Relaxed point defects in GeSeS (I212121)

Each is one defect in a periodic cell, named by the atoms that it adds and removes. Nearby atoms may have rearranged, and its site needn't be the most stable one. Unless it was free, the lattice is the bulk crystal's, which may come from another functional.

One interstitial S atom (Ge16S17Se16, charge -3, atomic moments summing to 0.7 μB), relaxed in r2SCAN+rVV10:
49
Lattice="-11.1982 0 0 0 -11.5426 0 -5.5991 -5.7713 9.3561" pbc="T T T"
S -6.87 -2.87 0.112
S -9.74 -11.392 0.183
S -4.221 -5.5 0.221
Ge -5.417 -10.243 0.848
Ge -11.209 -4.313 1.106
Ge -11.153 -10.048 1.308
Ge -5.599 -4.217 1.691
S -6.794 -6.876 1.865
Se -3.9 -8.923 2.063
Se -6.857 -11.458 2.25
Se -1.507 -5.795 2.155
Se -3.865 -2.443 2.213
Se -1.46 -11.574 2.357
Se -9.724 -8.448 2.378
Se -9.799 -2.889 2.372
Se -8.248 -5.893 3.295
Ge -5.457 -7.732 3.384
Ge -5.344 -12.798 3.51
Ge -11.199 -12.967 3.572
Ge -11.3 -7.088 3.569
S -4.249 -6.097 4.381
S -6.826 -14.189 4.508
S -12.696 -8.587 4.515
S -9.695 -11.647 4.592
S -6.621 -8.875 4.833
S -12.526 -14.225 4.857
S -4.14 -11.504 4.897
S -10.378 -5.749 5.014
Ge -8.17 -7.215 5.485
Ge -8.244 -12.949 5.734
Ge -14.063 -7.277 5.698
Ge -13.935 -12.875 5.976
Se -12.698 -5.714 6.804
Se -9.64 -14.448 6.895
Se -9.777 -8.714 6.901
Se -6.679 -5.704 6.859
Se -4.264 -14.333 7.085
Se -6.958 -11.578 7.108
Se -12.449 -11.461 7.14
Se -15.375 -8.629 7.109
Ge -8.165 -15.943 8.036
Ge -14.093 -15.94 8.166
Ge -8.529 -10.114 8.235
Ge -13.817 -9.917 8.342
S -12.404 -14.723 8.984
S -9.661 -5.778 8.999
S -6.947 -8.795 9.231
S -6.909 -14.607 9.34
S -15.282 -11.312 9.352
